Relaxed structures: Pnma SnSe(100) on Pnma BaCu2Se2(001)

2 cells of SnSe(100) on 1 of BaCu2Se2(001), with [010] along [010]; the film is strained by +3.2% and +1.5% in the plane and −1.4% along its normal. The learned potential PET-MAD placed the film on the substrate, for up to three pairs of terminations. DFT then relaxed up to 6 Å on each side of the interface, with the rest of the substrate held and the rest of the film rigid, and the same atoms of each slab alone.

The interface (10 Ba, 20 Cu, 36 Se and 16 Sn atoms), relaxed in r2SCAN+rVV10:
82
Lattice="4.1754 0 0 0 9.5107 0 0 0 61.44" pbc="T T F"
Se 3.129 9.407 6.522
Ba 1.041 2.257 6.748
Ba 1.041 7.338 8.018
Se 3.132 4.642 8.104
Cu 3.133 0.481 8.856
Cu 1.044 4.056 9.512
Se 1.045 1.542 9.673
Se 3.132 7.985 10.413
Cu 3.132 5.466 10.458
Cu 1.047 8.923 11.252
Se 1.044 4.961 11.833
Ba 3.131 2.296 11.918
Ba 3.131 7.051 13.481
Se 1.044 0.206 13.565
Cu 1.044 4.232 14.19
Cu 3.131 0.739 14.921
Se 3.131 3.241 14.967
Se 1.044 6.269 15.807
Cu 1.044 8.771 15.853
Cu 3.131 5.279 16.584
Se 3.131 9.305 17.209
Ba 1.044 2.459 17.294
Se 3.131 4.549 18.941
Ba 1.044 7.215 18.857
Cu 3.131 0.523 19.566
Se 1.044 1.514 20.343
Cu 1.044 4.016 20.297
Cu 3.131 5.495 21.229
Se 3.131 7.997 21.183
Cu 1.044 8.987 21.96
Se 1.044 4.961 22.585
Ba 3.131 2.296 22.669
Ba 3.131 7.051 24.232
Se 1.044 0.206 24.317
Cu 1.044 4.232 24.942
Cu 3.131 0.739 25.673
Se 3.131 3.241 25.718
Se 1.044 6.269 26.559
Cu 1.044 8.771 26.605
Cu 3.131 5.279 27.336
Se 3.142 9.326 27.995
Ba 1.052 2.451 28.075
Ba 1.048 7.193 29.575
Se 3.151 4.542 29.676
Cu 3.173 0.564 30.449
Se 1.089 1.609 31.141
Cu 1.097 4.091 31.119
Se 3.118 7.857 31.932
Cu 3.162 5.351 32.032
Cu 1.014 9.08 32.386
Sn 3.063 2.776 33.511
Se 1.017 4.814 33.456
Sn 3.067 7.437 34.763
Se 0.984 9.31 34.856
Se 3.07 2.847 36.57
Sn 0.987 1.18 37.265
Se 3.056 7.458 37.71
Sn 0.969 5.774 38.208
Sn 3.058 4.248 40.402
Sn 3.058 9.003 40.402
Se 0.967 2.461 40.753
Se 0.967 7.216 40.753
Se 3.053 0.089 43.107
Se 3.053 4.844 43.107
Sn 0.966 1.878 43.459
Sn 0.966 6.633 43.459
Sn 3.048 3.125 46.066
Sn 3.048 7.881 46.066
Se 0.964 0.156 46.426
Se 0.964 4.911 46.426
Se 3.053 2.53 48.77
Se 3.053 7.285 48.77
Sn 0.965 0.743 49.13
Sn 0.965 5.498 49.13
Sn 3.049 4.283 51.842
Sn 3.049 9.038 51.842
Se 0.959 2.46 52.139
Se 0.959 7.215 52.139
Se 3.05 0.085 54.522
Se 3.05 4.84 54.522
Sn 0.96 1.919 54.812
Sn 0.96 6.674 54.812

The strained slab of Pnma SnSe(100) alone (16 Se and 16 Sn atoms), relaxed in r2SCAN+rVV10:
32
Lattice="4.1754 0 0 0 9.5107 0 0 0 33.6" pbc="T T F"
Sn 3.034 3.075 6.793
Sn 3.034 7.831 6.794
Se 0.946 0.146 7.076
Se 0.946 4.901 7.076
Se 3.034 2.526 9.45
Se 3.034 7.281 9.45
Sn 0.947 0.696 9.758
Sn 0.947 5.452 9.758
Sn 3.04 4.251 12.438
Sn 3.04 9.006 12.438
Se 0.948 2.464 12.789
Se 0.948 7.219 12.789
Se 3.035 0.092 15.143
Se 3.035 4.847 15.143
Sn 0.948 1.881 15.495
Sn 0.948 6.636 15.495
Sn 3.03 3.128 18.102
Sn 3.03 7.884 18.102
Se 0.946 0.159 18.462
Se 0.946 4.914 18.462
Se 3.035 2.533 20.805
Se 3.035 7.288 20.805
Sn 0.947 0.746 21.166
Sn 0.947 5.501 21.166
Sn 3.03 4.286 23.878
Sn 3.03 9.041 23.878
Se 0.941 2.463 24.174
Se 0.941 7.218 24.174
Se 3.032 0.088 26.558
Se 3.032 4.843 26.558
Sn 0.942 1.922 26.848
Sn 0.942 6.677 26.848

The interface (10 Ba, 20 Cu, 36 Se and 16 Sn atoms), relaxed in r2SCAN+rVV10:
82
Lattice="4.1754 0 0 0 9.5107 0 0 0 64" pbc="T T F"
Se 3.151 3.125 7.65
Cu 1.068 4.254 7.837
Cu 3.134 1.033 8.476
Se 1.038 6.386 8.835
Cu 1.047 8.759 9.266
Cu 3.126 5.445 9.523
Se 3.133 9.28 10.356
Ba 1.046 2.587 10.46
Se 3.132 4.588 12.02
Ba 1.043 7.135 12.009
Cu 3.131 0.523 12.678
Cu 1.044 4.016 13.409
Se 1.044 1.514 13.455
Cu 3.131 5.495 14.341
Se 3.131 7.997 14.296
Cu 1.044 8.987 15.072
Se 1.044 4.961 15.697
Ba 3.131 2.296 15.782
Ba 3.131 7.051 17.345
Se 1.044 0.206 17.429
Cu 1.044 4.232 18.054
Cu 3.131 0.739 18.785
Se 3.131 3.241 18.831
Se 1.044 6.269 19.671
Cu 1.044 8.771 19.717
Cu 3.131 5.279 20.448
Se 3.131 9.305 21.073
Ba 1.044 2.459 21.157
Ba 1.044 7.215 22.72
Se 3.131 4.549 22.805
Cu 3.131 0.523 23.43
Se 1.044 1.514 24.206
Cu 1.044 4.016 24.161
Se 3.131 7.997 25.047
Cu 3.131 5.495 25.093
Cu 1.044 8.987 25.824
Se 1.044 4.961 26.449
Ba 3.131 2.296 26.533
Ba 3.138 7.092 28.066
Se 1.048 0.236 28.178
Cu 1.047 4.222 28.825
Cu 3.138 0.684 29.592
Se 3.136 3.201 29.583
Se 1.053 6.344 30.351
Cu 1.052 8.844 30.488
Cu 3.142 5.283 31.022
Se 3.14 9.369 31.91
Ba 1.052 2.514 31.987
Se 3.142 4.641 33.35
Ba 1.056 7.115 33.397
Sn 3.174 4.015 36.149
Sn 3.171 8.897 36.235
Se 1.085 1.172 36.431
Se 1.087 5.861 36.509
Se 3.174 8.277 38.838
Se 3.176 3.584 39.04
Sn 1.086 6.44 39.188
Sn 1.088 1.804 39.29
Sn 3.179 0.454 41.872
Sn 3.179 5.21 41.872
Se 1.087 3.422 42.223
Se 1.087 8.178 42.223
Se 3.174 1.051 44.577
Se 3.174 5.806 44.577
Sn 1.087 2.84 44.929
Sn 1.087 7.595 44.929
Sn 3.169 4.087 47.535
Sn 3.169 8.843 47.535
Se 1.085 1.118 47.895
Se 1.085 5.873 47.895
Se 3.174 3.491 50.239
Se 3.174 8.247 50.239
Sn 1.086 1.704 50.599
Sn 1.086 6.46 50.599
Sn 3.169 0.49 53.312
Sn 3.169 5.245 53.312
Se 1.079 3.421 53.608
Se 1.079 8.177 53.608
Se 3.171 1.046 55.992
Se 3.171 5.802 55.992
Sn 1.081 2.881 56.282
Sn 1.081 7.636 56.282

The slab of Pnma BaCu2Se2(001) alone (10 Ba, 20 Cu and 20 Se atoms), relaxed in r2SCAN+rVV10:
50
Lattice="4.1754 0 0 0 9.5107 0 0 0 40.32" pbc="T T F"
Se 3.151 3.125 7.248
Cu 1.068 4.254 7.435
Cu 3.134 1.033 8.074
Se 1.038 6.386 8.433
Cu 1.047 8.759 8.864
Cu 3.126 5.445 9.121
Se 3.133 9.28 9.954
Ba 1.046 2.587 10.059
Se 3.132 4.588 11.619
Ba 1.043 7.135 11.607
Cu 3.131 0.523 12.276
Cu 1.044 4.016 13.008
Se 1.044 1.514 13.053
Cu 3.131 5.495 13.94
Se 3.131 7.997 13.894
Cu 1.044 8.987 14.671
Se 1.044 4.961 15.295
Ba 3.131 2.296 15.38
Ba 3.131 7.051 16.943
Se 1.044 0.206 17.027
Cu 1.044 4.232 17.652
Cu 3.131 0.739 18.383
Se 3.131 3.241 18.429
Se 1.044 6.269 19.27
Cu 1.044 8.771 19.315
Cu 3.131 5.279 20.046
Se 3.131 9.305 20.671
Ba 1.044 2.459 20.756
Ba 1.044 7.215 22.319
Se 3.131 4.549 22.403
Cu 3.131 0.523 23.028
Se 1.044 1.514 23.805
Cu 1.044 4.016 23.759
Se 3.131 7.997 24.645
Cu 3.131 5.495 24.691
Cu 1.044 8.987 25.422
Se 1.044 4.961 26.047
Ba 3.131 2.296 26.131
Ba 3.129 7.091 27.667
Se 1.042 0.233 27.786
Cu 1.041 4.191 28.39
Cu 3.127 0.7 29.203
Se 3.128 3.217 29.185
Se 1.04 6.315 29.922
Cu 1.036 8.851 30.097
Cu 3.128 5.248 30.735
Se 3.128 9.375 31.531
Ba 1.04 2.593 31.593
Ba 1.04 7.009 32.863
Se 3.127 4.657 33.072

The interface (10 Ba, 20 Cu, 36 Se and 16 Sn atoms), relaxed in r2SCAN+rVV10:
82
Lattice="4.1754 0 0 0 9.5107 0 0 0 64" pbc="T T F"
Se 1.049 6.055 7.746
Cu 1.041 8.428 8.24
Cu 3.136 5.602 8.713
Se 3.13 9.509 8.996
Ba 1.042 2.58 9.247
Se 3.135 4.534 10.939
Ba 1.044 7.178 10.921
Cu 3.132 0.508 11.387
Se 1.044 1.477 12.264
Cu 1.046 3.968 12.274
Se 3.131 7.997 13.142
Cu 3.131 5.495 13.187
Cu 1.044 8.987 13.918
Se 1.044 4.961 14.543
Ba 3.131 2.296 14.628
Ba 3.131 7.051 16.191
Se 1.044 0.206 16.275
Cu 1.044 4.232 16.9
Cu 3.131 0.739 17.631
Se 3.131 3.241 17.677
Se 1.044 6.269 18.517
Cu 1.044 8.771 18.563
Cu 3.131 5.279 19.294
Se 3.131 9.305 19.919
Ba 1.044 2.459 20.003
Ba 1.044 7.215 21.566
Se 3.131 4.549 21.651
Cu 3.131 0.523 22.276
Cu 1.044 4.016 23.007
Se 1.044 1.514 23.052
Cu 3.131 5.495 23.939
Se 3.131 7.997 23.893
Cu 1.044 8.987 24.67
Se 1.044 4.961 25.295
Ba 3.131 2.296 25.379
Ba 3.131 7.051 26.942
Se 1.044 0.206 27.027
Cu 1.044 4.232 27.651
Cu 3.131 0.739 28.383
Se 3.131 3.241 28.428
Se 1.045 6.239 29.341
Cu 1.047 8.74 29.323
Cu 3.133 5.347 30.213
Se 3.134 9.243 30.609
Ba 1.044 2.534 30.664
Se 3.133 4.694 32.544
Ba 1.045 7.295 32.472
Cu 3.133 0.811 32.752
Se 1.046 1.364 33.63
Cu 1.046 3.831 33.609
Sn 1.047 4.607 36.076
Sn 1.047 9.364 36.162
Se 3.135 6.411 36.33
Se 3.135 1.621 36.534
Se 1.048 4.009 38.708
Se 1.047 8.763 38.916
Sn 3.135 6.97 39.128
Sn 3.136 2.189 39.161
Sn 1.051 0.977 41.759
Sn 1.051 5.732 41.759
Se 3.134 3.945 42.11
Se 3.134 8.701 42.11
Se 1.046 1.574 44.464
Se 1.046 6.329 44.464
Sn 3.134 3.363 44.816
Sn 3.134 8.118 44.816
Sn 1.041 4.61 47.422
Sn 1.041 9.365 47.422
Se 3.132 1.64 47.782
Se 3.132 6.396 47.782
Se 1.045 4.014 50.126
Se 1.045 8.77 50.126
Sn 3.132 2.227 50.486
Sn 3.132 6.982 50.486
Sn 1.041 1.012 53.199
Sn 1.041 5.768 53.199
Se 3.126 3.944 53.495
Se 3.126 8.7 53.495
Se 1.043 1.569 55.879
Se 1.043 6.325 55.879
Sn 3.128 3.404 56.169
Sn 3.128 8.159 56.169
